Relaxed structures from a DFT study of C substituting for Si at the Σ5 (310)[001] symmetric tilt grain boundary in fluorite NiSi2

They can include metastable forms and reference structures, such as a clean host or a free molecule. Learned potentials proposed many of the starting structures, and made any amorphous part.

A slab (56 Ni and 112 Si atoms), relaxed in r2SCAN with the first 26 atoms held:
168
Lattice="5.3861 8.5162 0 -5.3861 8.5162 0 0 0 37.64" pbc="T T F"
Ni -0.23 6.217 18.13
Ni -0.23 14.733 18.13
Si -4.056 10.479 18.212
Si 1.33 10.479 18.212
Si -1.439 10.577 18.234
Si 3.947 10.577 18.234
Si -1.525 4.531 19.101
Si -1.525 13.046 19.101
Si 1.354 4.805 19.171
Ni -2.628 8.946 19.198
Ni 2.758 8.946 19.198
Si 1.354 13.321 19.171
Ni -4.043 7.02 19.839
Si -1.496 6.996 19.829
Ni 1.343 7.019 19.839
Si 3.89 6.996 19.829
Si 0.082 2.97 19.974
Si 0.082 11.487 19.974
Ni -2.606 5.163 21.07
Ni 2.78 5.162 21.07
Si -3.947 8.991 21.174
Si 1.439 8.991 21.174
Si -1.452 9.127 21.224
Si 3.934 9.127 21.224
Ni 0.034 2.175 22.011
Ni 0.034 10.691 22.011
Si 2.467 4.187 6.546
Si -2.747 6.498 7.222
Si 1.335 11.164 7.312
Si 0.636 2.98 7.444
Si -0.997 11.783 7.637
Si -1.048 4.893 8.051
Si 0.877 13.541 8.129
Ni -0.131 0.995 8.246
Si 1.366 5.503 8.18
Ni -0.094 9.618 8.218
Si 1.354 7.927 8.836
Si -4.127 7.823 8.869
Si -1.482 7.87 8.895
Si 3.825 7.886 8.948
Ni 2.587 12.142 9.02
Ni -2.873 12.16 9.008
Ni -0.082 6.215 9.837
Si -4.171 10.423 9.756
Si -1.528 10.431 9.762
Si 3.879 10.382 9.762
Si 1.255 10.455 9.815
Ni -0.166 14.725 9.833
Si -1.433 4.49 10.605
Si -1.501 13.035 10.605
Si 1.192 13.023 10.61
Si 1.223 4.499 10.665
Ni -2.836 8.742 10.668
Ni 2.507 8.758 10.766
Si -4.193 7.053 11.443
Si -1.472 7.065 11.44
Ni -0.121 2.773 11.499
Si 1.195 7.066 11.512
Si 3.891 7.064 11.458
Ni -0.148 11.308 11.487
Ni -2.817 5.37 12.311
Si -4.172 9.603 12.328
Si -1.491 9.612 12.315
Si 3.905 9.622 12.333
Ni 2.548 5.377 12.377
Si 1.176 9.617 12.375
Si -1.484 3.659 13.145
Si -1.486 12.187 13.137
Si 1.224 12.181 13.139
Si 1.218 3.656 13.163
Ni -0.182 7.915 13.202
Ni -0.146 16.434 13.177
Si -1.515 6.234 14.027
Si 3.885 6.248 14.028
Si 1.2 6.252 14.035
Ni -2.813 10.488 14.021
Ni 2.564 10.496 14.038
Si 1.217 14.76 14.006
Ni -0.143 4.529 14.814
Ni -0.128 13.048 14.799
Si -4.185 8.799 14.862
Si -1.484 8.798 14.894
Si 1.196 8.798 14.867
Si 3.916 8.802 14.877
Si -1.465 2.85 15.703
Si 1.214 2.855 15.692
Ni -2.871 7.129 15.728
Ni 2.525 7.141 15.73
Si -1.456 11.365 15.687
Si 1.211 11.377 15.701
Ni -0.095 1.153 16.545
Si -1.505 5.406 16.489
Si 1.183 5.406 16.522
Ni -0.097 9.669 16.549
Si -1.498 13.924 16.481
Si 1.178 13.919 16.521
Ni -2.827 12.252 17.324
Ni 2.553 12.254 17.336
Si -1.476 7.993 17.389
Si 3.912 7.996 17.392
Si -4.14 7.938 17.6
Si 1.25 7.941 17.602
Si -4.002 6.657 22.082
Si 1.383 6.657 22.082
Si -1.302 6.674 22.176
Si 4.084 6.673 22.176
Si -1.336 3.991 22.71
Si 1.429 3.996 22.71
Si -1.335 12.507 22.71
Si 1.43 12.512 22.71
Ni -2.644 8.307 23.073
Ni 2.742 8.306 23.073
Ni 0.05 5.702 23.704
Si -4.002 10.021 23.746
Si 1.384 10.02 23.745
Ni 0.05 14.218 23.704
Si -1.295 10.024 23.769
Si 4.091 10.024 23.768
Si -4.013 7.399 24.64
Si 1.373 7.399 24.64
Ni -2.651 11.719 24.56
Ni 2.735 11.718 24.56
Si -1.277 7.413 24.668
Si 4.109 7.412 24.668
Ni 0.055 0.622 25.442
Si 1.383 4.849 25.398
Si -1.289 4.851 25.392
Ni 0.055 9.138 25.442
Si -1.289 13.367 25.392
Si 1.383 13.365 25.397
Si -1.313 2.313 26.279
Si 1.408 2.313 26.28
Ni -2.649 6.515 26.289
Ni 2.738 6.515 26.289
Si -1.313 10.829 26.279
Si 1.408 10.829 26.28
Ni 0.045 3.988 27.086
Si -3.962 8.264 27.102
Si -1.328 8.264 27.103
Si 1.424 8.264 27.103
Si 4.058 8.264 27.103
Ni 0.045 12.504 27.086
Ni -2.642 9.939 27.924
Ni 2.744 9.94 27.924
Si -1.292 5.668 27.982
Si 1.383 5.667 27.982
Si -1.292 14.184 27.982
Si 1.384 14.184 27.982
Ni 0.045 7.408 28.637
Ni 0.045 15.925 28.637
Si -1.333 3.154 28.884
Si 1.427 3.151 28.878
Si -1.333 11.67 28.884
Si 1.427 11.667 28.878
Ni -2.648 4.888 29.618
Ni 2.738 4.888 29.618
Si -3.996 9.031 29.714
Si -1.295 9.033 29.72
Si 1.39 9.031 29.714
Si 4.091 9.033 29.72
Ni 0.05 2.18 30.315
Ni 0.05 10.696 30.315
Si -1.156 6.486 30.467
Si 1.247 6.484 30.468
Si -1.156 15.002 30.467
Si 1.248 15 30.468
Ni -2.648 7.995 31.139
Ni 2.738 7.995 31.139

A slab (1 C, 56 Ni and 111 Si atoms), relaxed in r2SCAN with the first 26 atoms held:
168
Lattice="5.3861 8.5162 0 -5.3861 8.5162 0 0 0 37.64" pbc="T T F"
Ni -0.23 6.217 18.13
Ni -0.23 14.733 18.13
Si -4.056 10.479 18.212
Si 1.33 10.479 18.212
Si -1.439 10.577 18.234
Si 3.947 10.577 18.234
Si -1.525 4.531 19.101
Si -1.525 13.046 19.101
Si 1.354 4.805 19.171
Ni -2.628 8.946 19.198
Ni 2.758 8.946 19.198
Si 1.354 13.321 19.171
Ni -4.043 7.02 19.839
Si -1.496 6.996 19.829
Ni 1.343 7.019 19.839
Si 3.89 6.996 19.829
Si 0.082 2.97 19.974
Si 0.082 11.487 19.974
Ni -2.606 5.163 21.07
Ni 2.78 5.162 21.07
Si -3.947 8.991 21.174
Si 1.439 8.991 21.174
Si -1.452 9.127 21.224
Si 3.934 9.127 21.224
Ni 0.034 2.175 22.011
Ni 0.034 10.691 22.011
Si 2.555 4.208 6.508
Si 2.554 12.725 6.508
Si 1.259 2.431 7.277
Si 1.259 10.947 7.277
Si -0.975 3.22 7.65
Si -0.974 11.736 7.651
Si 0.85 4.914 8.06
Si 0.85 13.43 8.06
Ni -0.114 0.995 8.221
Ni -0.115 9.511 8.221
Si -4.033 7.879 8.912
Si -1.598 7.871 8.908
Si 1.353 7.879 8.911
Si 3.788 7.871 8.908
Ni -2.833 12.038 9.004
Ni 2.553 12.038 9.004
Ni -0.075 6.219 9.739
Ni -0.075 14.735 9.739
Si -4.157 10.374 9.834
Si -1.477 10.366 9.805
Si 1.229 10.374 9.834
Si 3.909 10.366 9.805
Si -1.467 4.525 10.548
Si -1.467 13.041 10.548
Si 1.225 4.483 10.594
Si 1.225 12.999 10.595
Ni -2.823 8.769 10.792
Ni 2.563 8.769 10.792
Si -1.448 7.043 11.4
Si 3.938 7.043 11.4
Si -4.188 7.051 11.441
Si 1.199 7.051 11.441
Ni -0.121 2.787 11.505
Ni -0.121 11.303 11.505
Ni -2.819 5.379 12.316
Ni 2.566 5.379 12.316
Si -4.18 9.618 12.387
Si -1.467 9.634 12.374
Si 1.206 9.617 12.386
Si 3.919 9.634 12.374
Si -1.484 3.672 13.128
Si 1.234 3.669 13.149
Si -1.484 12.188 13.128
Si 1.234 12.186 13.149
Ni -0.151 7.904 13.174
Ni -0.151 16.42 13.173
Si -1.509 6.242 14.02
Si 1.222 6.242 14.004
Si 3.877 6.243 14.02
Si 1.222 14.758 14.003
Ni -2.815 10.507 14.057
Ni 2.571 10.507 14.057
Ni -0.133 4.533 14.8
Ni -0.133 13.05 14.799
Si -4.182 8.796 14.866
Si -1.473 8.793 14.881
Si 1.204 8.796 14.866
Si 3.913 8.793 14.881
Si -1.455 2.858 15.702
Si 1.209 2.863 15.707
Ni -2.866 7.132 15.728
Ni 2.52 7.133 15.729
Si -1.454 11.375 15.701
Si 1.208 11.38 15.706
Ni -0.098 1.148 16.544
Si -1.499 5.408 16.483
Si 1.181 5.405 16.519
Ni -0.098 9.664 16.545
Si -1.499 13.925 16.482
Si 1.18 13.921 16.518
Ni -2.83 12.258 17.336
Ni 2.555 12.258 17.336
Si -1.475 7.993 17.391
Si 3.911 7.993 17.392
Si -4.136 7.938 17.601
Si 1.25 7.939 17.601
Si -4.005 6.658 22.087
Si 1.385 6.661 22.079
Si -1.307 6.68 22.174
Si 4.081 6.676 22.181
Si -1.335 3.988 22.696
Si 1.432 3.993 22.703
Si -1.33 12.513 22.702
Si 1.424 12.52 22.707
Ni -2.644 8.314 23.071
Ni 2.74 8.306 23.076
Ni 0.048 5.701 23.679
Si -4 10.025 23.745
Ni 0.041 14.232 23.724
Si -1.285 10.017 23.78
Si 1.382 10.015 23.754
Si 4.089 10.027 23.764
Ni 2.736 11.726 24.543
Si -4.013 7.42 24.647
Si 1.372 7.392 24.644
Ni -2.641 11.728 24.552
Si -1.271 7.416 24.662
Si 4.095 7.429 24.692
Ni 0.052 0.64 25.445
Si -1.294 4.864 25.365
Si 1.388 4.862 25.363
Si -1.299 13.377 25.411
Si 1.395 13.37 25.393
Ni 0.066 9.109 25.467
Si -1.306 2.337 26.273
Si 1.415 2.326 26.278
Ni -2.637 6.543 26.288
Ni 2.701 6.542 26.334
Si -1.298 10.825 26.254
Si 1.42 10.825 26.259
Ni 0.05 4.028 27.056
Si -3.975 8.278 27.115
Si 4.07 8.286 27.128
Ni 0.063 12.475 27.088
Si -1.281 8.261 27.165
Si 1.397 8.29 27.183
Si -1.291 5.715 27.948
Ni -2.617 9.958 27.899
Ni 2.759 9.999 27.921
Si -1.304 14.139 27.941
Si 1.331 5.669 27.991
Si 1.413 14.15 27.952
Ni 0.041 15.838 28.621
Ni 0.047 7.434 28.823
Si 1.412 3.103 28.863
Si -1.265 3.195 28.899
Si -1.362 11.705 28.892
Si 1.497 11.732 28.905
Ni 2.701 4.907 29.635
Ni -2.544 4.945 29.662
Si -3.841 8.854 29.745
Si -1.289 9.187 29.722
Si 1.436 9.204 29.702
Si 3.953 8.847 29.785
C 1.071 5.974 29.954
Ni 0.053 1.938 30.165
Ni 0.068 10.829 30.32
Si 1.218 14.912 30.429
Ni -2.2 7.348 30.53
Ni 2.288 7.279 30.473
Si -1.094 14.903 30.462
Si -0.608 5.832 30.64
